Relaxed structures from a DFT study of the aqueous equilibrium [Ni(C6H5O2)(H2O)4]⁺ ⇌ [Ni(C6H4O2)(H2O)4] + H⁺; ligand, in any protonation state: catecholate

They can include metastable forms and fragments. Learned potentials proposed many of the starting structures.

A dissolved species (6 C, 15 H, 1 Ni and 7 O atoms, charge +1, triplet), relaxed in B3LYP-D4 in a continuum of water:
29
pbc="F F F"
Ni 1.279 0.072 -1.117
O -0.676 1.818 0.988
C -1.254 0.635 1.422
C -2.515 0.618 2.012
C -3.091 -0.592 2.419
C -2.389 -1.784 2.216
C -1.124 -1.763 1.619
C -0.508 -0.559 1.21
O 0.712 -0.543 0.694
H -3.045 1.566 2.152
H -4.08 -0.596 2.884
H -2.825 -2.739 2.523
H -0.568 -2.692 1.463
O 1.858 1.904 -0.238
O 2.06 0.618 -3.003
O -0.515 1.005 -1.701
O 3.165 -0.8 -0.728
O 0.58 -1.721 -1.978
H -1.214 2.58 1.256
H 1.101 2.081 0.36
H 1.883 2.653 -0.855
H 2.992 0.892 -2.997
H 1.58 1.357 -3.411
H -1.223 0.371 -1.895
H -0.823 1.512 -0.922
H 3.887 -0.151 -0.684
H 3.147 -1.214 0.151
H 1.22 -2.162 -2.56
H 0.384 -2.367 -1.28

A dissolved species (6 C, 13 H, 1 Ni and 6 O atoms, charge +1, triplet), relaxed in B3LYP-D4 in a continuum of water:
26
pbc="F F F"
Ni 0.404 0.407 -1.413
O -0.806 -0.929 -0.563
C -0.754 -0.915 0.763
C -1.601 -1.695 1.579
C -1.518 -1.63 2.974
C -0.591 -0.789 3.6
C 0.271 -0.01 2.814
C 0.18 -0.083 1.43
O 1.02 0.635 0.582
H -2.332 -2.346 1.092
H -2.191 -2.244 3.578
H -0.531 -0.737 4.689
H 1.011 0.653 3.269
O -1.005 1.958 -1.161
O 1.986 -0.971 -1.679
O 1.678 1.865 -2.214
O -0.26 -0.072 -3.336
H 1.359 1.45 0.987
H -1.81 1.625 -0.731
H -1.31 2.356 -1.993
H 2.289 -1.335 -0.831
H 1.725 -1.744 -2.205
H 2.615 1.607 -2.198
H 1.64 2.725 -1.765
H -0.321 0.685 -3.943
H -1.149 -0.464 -3.326

A dissolved species (6 C, 15 H, 1 Ni and 7 O atoms, charge +1, triplet), relaxed in B3LYP-D4 in a continuum of water:
29
pbc="F F F"
Ni 0.433 -0.957 -1.323
O 0.441 -1.036 2.276
C -0.076 0.2 2.112
C -0.971 0.725 3.058
C -1.528 1.996 2.893
C -1.203 2.774 1.776
C -0.295 2.277 0.835
C 0.27 1.017 1.014
O 1.15 0.544 0.042
H -1.236 0.106 3.918
H -2.229 2.376 3.64
H -1.643 3.764 1.639
H -0.005 2.862 -0.041
O 0.625 -2.305 0.125
O -1.589 -0.714 -0.79
O 0.216 0.607 -2.717
O 2.411 -1.177 -2.004
O -0.197 -2.292 -2.826
H 0.57 -1.564 1.364
H 1.932 0.146 0.464
H 1.476 -2.762 0.067
H -1.794 -1.156 0.051
H -1.864 0.209 -0.661
H 0.117 1.476 -2.294
H -0.554 0.518 -3.303
H 2.815 -0.342 -2.293
H 3.013 -1.533 -1.33
H 0.541 -2.804 -3.196
H -0.825 -2.956 -2.497

A dissolved species (6 C, 15 H, 1 Ni and 7 O atoms, charge +1, triplet), relaxed in B3LYP-D4 in a continuum of water:
29
pbc="F F F"
Ni 1.381 0.081 -1.059
O -1.543 -1.478 -0.569
C -1.679 -0.847 0.657
C -2.928 -0.696 1.256
C -3.05 -0.031 2.483
C -1.904 0.487 3.094
C -0.653 0.336 2.488
C -0.492 -0.34 1.257
O 0.705 -0.519 0.72
H -3.808 -1.107 0.752
H -4.032 0.08 2.948
H -1.981 1.013 4.05
H 0.247 0.735 2.965
O 1.831 1.993 -0.29
O 2.344 0.618 -2.866
O -0.444 0.775 -1.851
O 3.248 -0.674 -0.429
O 0.876 -1.778 -1.926
H -2.392 -1.852 -0.855
H 1.51 2.057 0.624
H 1.403 2.727 -0.762
H 2.746 1.502 -2.849
H 1.736 0.632 -3.623
H -1.111 0.09 -1.642
H -0.76 1.582 -1.414
H 3.206 -0.852 0.525
H 3.994 -0.062 -0.544
H 1.507 -2.474 -1.683
H 0.044 -1.998 -1.456

A dissolved species with 12 outer waters (6 C, 37 H, 1 Ni and 18 O atoms, charge +1, triplet), relaxed in B3LYP-D4 in a continuum of water:
62
pbc="F F F"
Ni -0.387 -0.041 -0.175
O -1.653 -1.417 0.647
C -1.534 -1.472 1.977
C -2.039 -2.528 2.754
C -1.853 -2.542 4.144
C -1.162 -1.505 4.777
C -0.657 -0.437 4.018
C -0.845 -0.426 2.64
O -0.389 0.582 1.823
H -2.572 -3.338 2.251
H -2.25 -3.374 4.731
H -1.012 -1.518 5.859
H -0.118 0.385 4.494
O -2.023 1.269 -0.612
O 1.321 -1.227 0.244
O 0.788 1.488 -0.975
O -0.533 -0.885 -2.109
H 0.392 1.11 2.207
H -2.872 0.765 -0.516
H -1.943 1.516 -1.561
H 1.161 -1.997 0.851
H 1.655 -1.622 -0.597
H 1.761 1.333 -1.129
H 0.756 2.316 -0.435
H -0.851 -0.194 -2.732
H -1.187 -1.63 -2.082
O 0.708 3.697 0.631
H 0.995 4.562 0.302
H -0.27 3.768 0.796
O 1.635 1.986 2.578
H 1.47 2.711 1.933
H 2.359 1.443 2.184
O 1.011 -3.373 1.877
H 0.155 -3.277 2.332
H 1.67 -3.351 2.588
O -2.12 -2.977 -1.448
H -1.97 -2.598 -0.541
H -1.611 -3.801 -1.474
O -1.021 1.589 -3.15
H -0.204 1.812 -2.66
H -1.017 2.109 -3.987
O -1.111 2.982 -5.523
H -0.5 2.634 -6.191
H -0.871 3.919 -5.439
O -4.046 -0.417 -0.023
H -3.24 -0.932 0.248
H -4.423 -0.909 -0.768
O 3.447 1.307 -1.276
H 3.731 0.626 -1.93
H 3.643 0.928 -0.392
O 4.095 -0.661 -3.106
H 3.298 -1.215 -2.926
H 3.998 -0.366 -4.024
O 1.906 -2.081 -2.295
H 1.818 -3.022 -2.511
H 1.017 -1.682 -2.456
O 3.361 0.262 1.3
H 2.658 -0.359 0.982
H 4.01 -0.284 1.77
O -1.952 3.483 1.026
H -2.523 4.172 0.654
H -2.057 2.705 0.426

A dissolved species with 12 outer waters (6 C, 39 H, 1 Ni and 19 O atoms, charge +1, triplet), relaxed in B3LYP-D4 in a continuum of water:
65
pbc="F F F"
Ni 0.58 0.325 -0.49
O -2.265 -1.676 -0.101
C -2.525 -0.837 0.949
C -3.829 -0.532 1.349
C -4.058 0.324 2.434
C -2.974 0.867 3.13
C -1.666 0.564 2.729
C -1.414 -0.274 1.629
O -0.165 -0.542 1.222
H -4.666 -0.974 0.805
H -5.083 0.554 2.734
H -3.141 1.526 3.986
H -0.809 0.99 3.256
O 0.894 2.214 0.409
O 1.478 0.913 -2.331
O -1.227 1.137 -1.217
O 2.478 -0.333 0.12
O 0.036 -1.437 -1.53
H -3.05 -1.762 -0.715
H 1.43 2.225 1.251
H 0.029 2.628 0.626
H 1.782 1.849 -2.311
H 0.827 0.807 -3.056
H -1.907 0.477 -1.421
H -1.631 1.772 -0.582
H 2.504 -0.374 1.106
H 3.214 0.273 -0.163
H 0.724 -2.128 -1.351
H -0.776 -1.689 -1.025
O 2.034 -3.03 3.678
H 1.381 -3.198 2.956
H 1.555 -3.209 4.501
O 3.827 -0.389 -3.061
H 2.933 -0.037 -2.848
H 3.816 -1.304 -2.743
O -0.479 -0.277 -3.936
H -0.19 -0.758 -4.726
H -0.306 -0.881 -3.173
O 0.398 -3.149 1.486
H 0.13 -2.196 1.345
H -0.416 -3.668 1.406
O 1.947 -0.391 2.804
H 1.057 -0.435 2.35
H 2.065 -1.264 3.241
O 2.419 2.244 2.615
H 2.327 1.295 2.875
H 2.033 2.751 3.344
O -3.208 0.037 -3.7
H -3.354 0.947 -3.399
H -2.23 -0.042 -3.815
O 2.537 3.262 -1.495
H 1.908 3.127 -0.746
H 2.49 4.198 -1.736
O -4.193 -1.769 -1.911
H -3.845 -1.132 -2.589
H -4.258 -2.621 -2.367
O 2.106 -2.99 -0.7
H 1.573 -3.243 0.088
H 2.475 -2.119 -0.44
O 4.441 1.267 -0.851
H 3.924 2.065 -1.091
H 4.448 0.729 -1.673
O -1.769 2.961 0.719
H -2.144 2.521 1.503
H -2.224 3.814 0.641
